Relaxed structures from a DFT study of Mo(N(CH3)2)4 adsorbed on Mo(321)

They can include metastable forms and reference structures, such as a clean host or a free molecule. Learned potentials proposed many of the starting structures, and made any amorphous part.

A slab (C8H24Mo100N4), relaxed in rev-vdW-DF2 with the first 45 atoms held:
136
Lattice="13.6343 0 0 -5.9991 12.2436 0 0 0 27.5" pbc="T T F"
Mo 0 0 6
Mo 2.363 1.36 6
Mo 4.727 2.721 6
Mo 7.09 4.081 6
Mo 9.453 5.442 6
Mo -1.818 6.802 6
Mo 0.545 8.162 6
Mo 2.909 9.523 6
Mo 5.272 10.883 6
Mo 9.271 0.291 6.841
Mo 11.635 1.652 6.841
Mo 0.364 3.012 6.841
Mo 2.727 4.373 6.841
Mo 5.09 5.733 6.841
Mo 7.453 7.093 6.841
Mo -3.818 8.454 6.841
Mo -1.454 9.814 6.841
Mo 0.909 11.175 6.841
Mo 4.908 0.583 7.683
Mo 7.272 1.943 7.683
Mo 9.635 3.304 7.683
Mo -1.636 4.664 7.683
Mo 0.727 6.025 7.683
Mo 3.09 7.385 7.683
Mo 5.454 8.745 7.683
Mo 7.817 10.106 7.683
Mo -3.454 11.466 7.683
Mo 0.545 0.875 8.525
Mo 2.909 2.235 8.525
Mo 5.272 3.595 8.525
Mo 7.635 4.956 8.525
Mo 9.998 6.316 8.525
Mo -1.272 7.677 8.525
Mo 1.091 9.037 8.525
Mo 3.454 10.397 8.525
Mo 5.817 11.758 8.525
Mo 9.817 1.166 9.366
Mo 12.18 2.526 9.366
Mo 0.909 3.887 9.366
Mo 3.272 5.247 9.366
Mo 5.636 6.608 9.366
Mo 7.999 7.968 9.366
Mo -3.272 9.328 9.366
Mo -0.909 10.689 9.366
Mo 1.454 12.049 9.366
Mo 3.086 0.117 10.214
Mo 5.459 1.475 10.216
Mo 7.818 2.821 10.199
Mo 10.189 4.193 10.217
Mo -1.09 5.544 10.225
Mo 1.283 6.913 10.217
Mo 3.65 8.273 10.214
Mo 6.003 9.64 10.211
Mo -5.268 10.996 10.221
Mo 8.204 5.862 11.04
Mo 12.389 0.424 11.078
Mo 1.114 1.79 11.064
Mo 3.492 3.14 11.066
Mo 5.848 4.5 11.064
Mo -3.072 7.22 11.091
Mo -0.699 8.567 11.062
Mo 1.664 9.936 11.059
Mo 4.027 11.306 11.063
Mo 7.986 0.701 11.9
Mo 10.35 2.064 11.872
Mo -0.928 3.413 11.946
Mo 1.48 4.784 11.9
Mo 3.853 6.147 11.903
Mo 6.231 7.507 11.92
Mo 8.559 8.892 11.917
Mo -2.701 10.229 11.908
Mo -0.371 11.571 11.857
Mo 8.355 3.685 12.721
Mo 3.663 0.966 12.768
Mo 6.012 2.319 12.77
Mo 10.723 5.043 12.83
Mo -0.524 6.407 12.787
Mo 1.844 7.777 12.77
Mo 4.208 9.15 12.753
Mo 6.538 10.508 12.773
Mo -4.727 11.879 12.779
Mo 2.154 10.755 13.435
Mo 12.861 1.253 13.457
Mo 1.617 2.613 13.477
Mo 3.983 3.956 13.477
Mo -2.513 8.079 13.469
Mo -0.194 9.419 13.466
Mo 4.49 12.175 13.47
Mo 6.387 5.313 13.553
Mo 8.753 6.693 13.619
Mo 2.038 5.598 14.243
Mo 4.366 6.951 14.236
Mo 6.662 8.36 14.24
Mo -4.572 9.753 14.198
Mo -2.151 11.066 14.232
Mo 6.169 0.138 14.282
Mo 8.579 1.511 14.342
Mo -0.244 4.287 14.268
Mo 10.769 2.954 14.488
Mo 8.643 4.526 15.172
H -2.298 6.329 15.596
N 9.236 6.508 15.765
N 7.419 0.58 15.969
H 2.803 11.216 16.125
H 5.883 2.022 16.252
N 11.588 2.861 16.339
H 0.042 3.349 16.345
H -1.129 4.772 16.277
C -3.047 6.778 16.265
H 7.254 7.044 16.342
H -2.864 7.876 16.312
H 5.564 4.611 16.404
C -0.968 3.744 16.689
C 8.303 7.209 16.655
H 8.516 8.302 16.651
C 6.446 1.272 16.831
N 7.584 4.237 16.825
C 2.097 11.781 16.757
H 10.721 1.032 16.916
H 12.48 1.131 17.195
C 11.531 1.705 17.223
H 1.366 11.072 17.187
H 5.738 0.548 17.28
C 6.245 4.546 17.269
H -2.906 6.381 17.292
H 9.543 3.861 17.529
H 2.668 12.236 17.59
H 6.957 1.794 17.657
H 8.397 6.865 17.705
H -0.849 3.895 17.781
H 6.208 5.512 17.813
C 8.515 3.997 17.919
H 5.861 3.774 17.964
H 11.357 2.02 18.273
H 8.262 3.078 18.484
H 8.524 4.838 18.64

A slab (C8H24Mo100N4), relaxed in rev-vdW-DF2 with the first 45 atoms held:
136
Lattice="13.6343 0 0 -5.9991 12.2436 0 0 0 27.5" pbc="T T F"
Mo 0 0 6
Mo 2.363 1.36 6
Mo 4.727 2.721 6
Mo 7.09 4.081 6
Mo 9.453 5.442 6
Mo -1.818 6.802 6
Mo 0.545 8.162 6
Mo 2.909 9.523 6
Mo 5.272 10.883 6
Mo 9.271 0.291 6.841
Mo 11.635 1.652 6.841
Mo 0.364 3.012 6.841
Mo 2.727 4.373 6.841
Mo 5.09 5.733 6.841
Mo 7.453 7.093 6.841
Mo -3.818 8.454 6.841
Mo -1.454 9.814 6.841
Mo 0.909 11.175 6.841
Mo 4.908 0.583 7.683
Mo 7.272 1.943 7.683
Mo 9.635 3.304 7.683
Mo -1.636 4.664 7.683
Mo 0.727 6.025 7.683
Mo 3.09 7.385 7.683
Mo 5.454 8.745 7.683
Mo 7.817 10.106 7.683
Mo -3.454 11.466 7.683
Mo 0.545 0.875 8.525
Mo 2.909 2.235 8.525
Mo 5.272 3.595 8.525
Mo 7.635 4.956 8.525
Mo 9.998 6.316 8.525
Mo -1.272 7.677 8.525
Mo 1.091 9.037 8.525
Mo 3.454 10.397 8.525
Mo 5.817 11.758 8.525
Mo 9.817 1.166 9.366
Mo 12.18 2.526 9.366
Mo 0.909 3.887 9.366
Mo 3.272 5.247 9.366
Mo 5.636 6.608 9.366
Mo 7.999 7.968 9.366
Mo -3.272 9.328 9.366
Mo -0.909 10.689 9.366
Mo 1.454 12.049 9.366
Mo 3.093 0.116 10.213
Mo 5.463 1.472 10.213
Mo 7.822 2.831 10.211
Mo 10.195 4.186 10.208
Mo -1.078 5.555 10.213
Mo 1.283 6.917 10.217
Mo 3.647 8.278 10.221
Mo 6.006 9.645 10.223
Mo -5.271 11.004 10.224
Mo 12.361 0.42 11.096
Mo 1.113 1.783 11.067
Mo 3.485 3.136 11.066
Mo 5.853 4.494 11.067
Mo 8.216 5.853 11.066
Mo -3.054 7.217 11.072
Mo -0.694 8.583 11.075
Mo 1.669 9.938 11.072
Mo 4.03 11.297 11.067
Mo 8.03 0.688 11.882
Mo 10.336 2.051 11.862
Mo -0.905 3.431 11.917
Mo 1.481 4.792 11.909
Mo 3.848 6.149 11.903
Mo 6.212 7.505 11.9
Mo 8.568 8.871 11.903
Mo -2.709 10.233 11.907
Mo -0.362 11.585 11.89
Mo 3.636 0.984 12.765
Mo 6.026 2.326 12.758
Mo 8.412 3.702 12.763
Mo 10.745 5.074 12.784
Mo -0.518 6.424 12.784
Mo 1.842 7.792 12.779
Mo 4.201 9.157 12.757
Mo 6.545 10.519 12.769
Mo -4.729 11.875 12.776
Mo 2.154 10.804 13.441
Mo 12.861 1.308 13.475
Mo 1.627 2.611 13.481
Mo 3.98 3.948 13.48
Mo 6.346 5.302 13.481
Mo 8.701 6.676 13.487
Mo -2.573 8.037 13.488
Mo -0.214 9.394 13.472
Mo 4.521 12.169 13.693
Mo 6.122 0.158 14.214
Mo -0.285 4.289 14.242
Mo 2.032 5.615 14.242
Mo 4.388 6.948 14.217
Mo 6.745 8.301 14.211
Mo -4.529 9.682 14.222
Mo -2.21 11.037 14.233
Mo 10.922 2.949 14.325
Mo 8.513 1.552 14.385
H 6.683 10.648 15.843
N 4.826 11.66 15.863
H 3.007 10.559 16.005
H 12.82 0.141 16.115
H 4.483 9.584 16.072
H 7.765 3.633 16.233
Mo 10.119 1.295 16.427
N 7.947 1.525 16.444
N 11.237 3.109 16.444
C 4.032 10.541 16.406
C 6.202 11.508 16.368
H 6.086 0.472 16.484
H 9.575 4.444 16.513
H 6.259 2.793 16.616
H -0.461 3.997 16.59
H -0.475 2.21 16.665
H 1.554 11.695 16.742
C 7.341 2.819 16.834
H -2.501 5.169 16.94
C 7.113 0.432 16.953
C -1.03 3.104 16.974
C 10.517 4.259 17.041
H 4.002 10.571 17.513
H 6.218 11.317 17.455
H 7.487 3.046 17.906
H 6.904 0.499 18.035
H -1.01 3.203 18.075
H 10.312 4.072 18.112
H 12.162 0.96 18.462
N 10.044 1.191 18.461
H 8.041 1.568 19.048
C 11.318 1.05 19.156
C 9.015 1.335 19.475
H 11.318 0.144 19.795
H 11.515 1.914 19.824
H 8.916 0.409 20.079
H 9.272 2.148 20.184

A slab (C8H24Mo100N4), relaxed in rev-vdW-DF2 with the first 45 atoms held:
136
Lattice="13.6343 0 0 -5.9991 12.2436 0 0 0 27.5" pbc="T T F"
Mo 0 0 6
Mo 2.363 1.36 6
Mo 4.727 2.721 6
Mo 7.09 4.081 6
Mo 9.453 5.442 6
Mo -1.818 6.802 6
Mo 0.545 8.162 6
Mo 2.909 9.523 6
Mo 5.272 10.883 6
Mo 9.271 0.291 6.841
Mo 11.635 1.652 6.841
Mo 0.364 3.012 6.841
Mo 2.727 4.373 6.841
Mo 5.09 5.733 6.841
Mo 7.453 7.093 6.841
Mo -3.818 8.454 6.841
Mo -1.454 9.814 6.841
Mo 0.909 11.175 6.841
Mo 4.908 0.583 7.683
Mo 7.272 1.943 7.683
Mo 9.635 3.304 7.683
Mo -1.636 4.664 7.683
Mo 0.727 6.025 7.683
Mo 3.09 7.385 7.683
Mo 5.454 8.745 7.683
Mo 7.817 10.106 7.683
Mo -3.454 11.466 7.683
Mo 0.545 0.875 8.525
Mo 2.909 2.235 8.525
Mo 5.272 3.595 8.525
Mo 7.635 4.956 8.525
Mo 9.998 6.316 8.525
Mo -1.272 7.677 8.525
Mo 1.091 9.037 8.525
Mo 3.454 10.397 8.525
Mo 5.817 11.758 8.525
Mo 9.817 1.166 9.366
Mo 12.18 2.526 9.366
Mo 0.909 3.887 9.366
Mo 3.272 5.247 9.366
Mo 5.636 6.608 9.366
Mo 7.999 7.968 9.366
Mo -3.272 9.328 9.366
Mo -0.909 10.689 9.366
Mo 1.454 12.049 9.366
Mo 3.099 0.115 10.219
Mo 5.463 1.474 10.221
Mo 7.826 2.843 10.217
Mo 10.182 4.204 10.221
Mo -1.085 5.56 10.213
Mo 1.287 6.912 10.216
Mo 3.637 8.276 10.211
Mo 6.01 9.625 10.21
Mo -5.253 10.992 10.209
Mo 12.402 0.405 11.071
Mo 1.124 1.78 11.075
Mo 3.481 3.135 11.066
Mo 5.839 4.489 11.074
Mo 8.176 5.86 11.111
Mo -3.079 7.223 11.074
Mo -0.695 8.576 11.063
Mo 1.674 9.932 11.063
Mo 4.028 11.303 11.06
Mo 6.161 7.497 11.841
Mo 8.032 0.702 11.892
Mo 10.393 2.07 11.9
Mo -0.888 3.434 11.899
Mo 1.468 4.789 11.907
Mo 3.863 6.125 11.908
Mo 8.547 8.87 11.918
Mo -2.708 10.229 11.908
Mo -0.335 11.581 11.895
Mo 6.019 2.337 12.716
Mo 6.569 10.56 12.741
Mo 3.654 0.979 12.77
Mo 8.37 3.701 12.755
Mo 10.723 5.076 12.772
Mo -0.546 6.427 12.768
Mo 1.856 7.776 12.758
Mo 4.227 9.148 12.759
Mo -4.699 11.866 12.798
Mo 12.886 1.251 13.492
Mo 1.595 2.592 13.482
Mo 3.959 3.992 13.474
Mo 8.662 6.717 13.537
Mo -2.575 8.065 13.477
Mo -0.19 9.384 13.472
Mo 2.174 10.751 13.473
Mo 4.509 12.134 13.485
Mo 6.381 5.339 13.743
Mo 6.195 0.123 14.2
Mo 8.566 1.522 14.216
Mo 10.941 2.887 14.216
Mo -0.377 4.246 14.239
Mo 1.916 5.608 14.225
Mo -2.147 11.059 14.243
Mo 4.3 6.937 14.348
Mo 6.766 8.388 14.288
Mo -4.447 9.736 14.282
H 5.117 2.772 15.376
H 3.519 8.644 15.746
H 4.142 4.273 15.759
N 6.272 4.511 15.788
H 7.307 2.663 15.905
H 9.908 6.149 15.885
C 5.07 3.7 15.996
H 8.352 4.127 16.04
Mo 6.484 6.711 16.155
C 7.381 3.708 16.316
H 4.988 9.941 16.34
H 8.435 10.383 16.323
H 8.977 8.619 16.398
N 6.865 8.932 16.361
N 4.364 6.833 16.559
H 6.378 10.982 16.614
C 3.484 8.015 16.667
C 8.216 9.352 16.732
H 2.436 7.698 16.803
C 5.955 9.986 16.844
C 9.618 6.17 16.949
H 4.955 3.347 17.041
N 8.203 6.399 17.097
H 7.311 3.602 17.419
H 9.92 5.199 17.398
H 3.009 5.487 17.529
H 10.218 6.957 17.453
H 3.774 8.661 17.515
C 3.998 5.96 17.69
H 8.353 9.478 17.826
H 4.739 5.172 17.852
H 5.811 9.916 17.941
C 7.783 6.432 18.485
H 3.936 6.563 18.614
H 6.697 6.672 18.567
H 7.938 5.459 18.994
H 8.317 7.215 19.06

A slab (C8H24Mo100N4), relaxed in rev-vdW-DF2 with the first 45 atoms held:
136
Lattice="13.6343 0 0 -5.9991 12.2436 0 0 0 27.5" pbc="T T F"
Mo 0 0 6
Mo 2.363 1.36 6
Mo 4.727 2.721 6
Mo 7.09 4.081 6
Mo 9.453 5.442 6
Mo -1.818 6.802 6
Mo 0.545 8.162 6
Mo 2.909 9.523 6
Mo 5.272 10.883 6
Mo 9.271 0.291 6.841
Mo 11.635 1.652 6.841
Mo 0.364 3.012 6.841
Mo 2.727 4.373 6.841
Mo 5.09 5.733 6.841
Mo 7.453 7.093 6.841
Mo -3.818 8.454 6.841
Mo -1.454 9.814 6.841
Mo 0.909 11.175 6.841
Mo 4.908 0.583 7.683
Mo 7.272 1.943 7.683
Mo 9.635 3.304 7.683
Mo -1.636 4.664 7.683
Mo 0.727 6.025 7.683
Mo 3.09 7.385 7.683
Mo 5.454 8.745 7.683
Mo 7.817 10.106 7.683
Mo -3.454 11.466 7.683
Mo 0.545 0.875 8.525
Mo 2.909 2.235 8.525
Mo 5.272 3.595 8.525
Mo 7.635 4.956 8.525
Mo 9.998 6.316 8.525
Mo -1.272 7.677 8.525
Mo 1.091 9.037 8.525
Mo 3.454 10.397 8.525
Mo 5.817 11.758 8.525
Mo 9.817 1.166 9.366
Mo 12.18 2.526 9.366
Mo 0.909 3.887 9.366
Mo 3.272 5.247 9.366
Mo 5.636 6.608 9.366
Mo 7.999 7.968 9.366
Mo -3.272 9.328 9.366
Mo -0.909 10.689 9.366
Mo 1.454 12.049 9.366
Mo 3.101 0.119 10.222
Mo 5.455 1.484 10.222
Mo 7.817 2.839 10.217
Mo 10.19 4.194 10.217
Mo -1.077 5.553 10.223
Mo 1.284 6.913 10.2
Mo 3.652 8.271 10.209
Mo 6.009 9.635 10.213
Mo -5.259 10.989 10.218
Mo 1.115 1.762 11.036
Mo 12.394 0.416 11.064
Mo 3.462 3.146 11.088
Mo 5.814 4.5 11.101
Mo 8.213 5.855 11.067
Mo -3.05 7.208 11.071
Mo -0.692 8.578 11.065
Mo 1.671 9.944 11.066
Mo 4.033 11.306 11.07
Mo 8.019 0.712 11.903
Mo 10.372 2.069 11.903
Mo -0.886 3.408 11.88
Mo 1.473 4.779 11.886
Mo 3.82 6.156 11.922
Mo 6.211 7.507 11.907
Mo 8.577 8.863 11.905
Mo -2.697 10.224 11.898
Mo -0.339 11.597 11.897
Mo 3.627 0.99 12.743
Mo 5.986 2.355 12.754
Mo 8.365 3.709 12.776
Mo 10.77 5.051 12.78
Mo -0.488 6.396 12.775
Mo 1.84 7.82 12.759
Mo 4.209 9.162 12.778
Mo 6.569 10.503 12.769
Mo -4.71 11.885 12.753
Mo 12.891 1.256 13.431
Mo 6.358 5.351 13.475
Mo 8.721 6.675 13.48
Mo -2.553 8.012 13.482
Mo -0.211 9.41 13.487
Mo 2.142 10.775 13.485
Mo 4.512 12.117 13.468
Mo 1.612 2.649 13.573
Mo 3.885 3.948 13.754
Mo 6.198 0.197 14.225
Mo 8.545 1.523 14.228
Mo 10.856 2.87 14.231
Mo 4.406 7.045 14.225
Mo 6.742 8.345 14.236
Mo -4.527 9.653 14.21
Mo -2.17 11.01 14.2
Mo -0.348 4.153 14.335
Mo 2.063 5.771 14.334
H 1.353 0.273 15.753
H 4.048 1.357 15.761
N 4.305 3.465 15.832
H 0.356 7.025 15.838
H 5.763 1.923 15.873
H 6.328 4.106 15.964
Mo 1.91 3.686 16.055
C 4.706 2.107 16.216
H 5.134 5.401 16.246
H -0.504 1.572 16.304
N -0.344 3.692 16.417
C 5.34 4.335 16.421
N 2.024 5.839 16.517
H 1.66 7.929 16.64
H -0.959 5.717 16.672
C 1.089 6.984 16.661
C 1.739 0.492 16.76
H 11.629 2.418 16.783
N 1.928 1.907 16.922
C -0.896 2.413 16.887
H -3.299 12.181 16.878
C -0.996 4.759 17.199
H 4.718 1.98 17.317
H -2.063 4.516 17.343
H 3.648 6.895 17.437
H 1.042 0.08 17.518
H 5.446 4.168 17.515
C 2.997 6.014 17.61
H 0.546 6.929 17.622
H 3.633 5.136 17.737
H -0.683 2.242 17.961
H -0.53 4.877 18.198
C 2.163 2.285 18.308
H 2.253 3.39 18.417
H 2.455 6.185 18.559
H 3.099 1.85 18.71
H 1.327 1.973 18.964
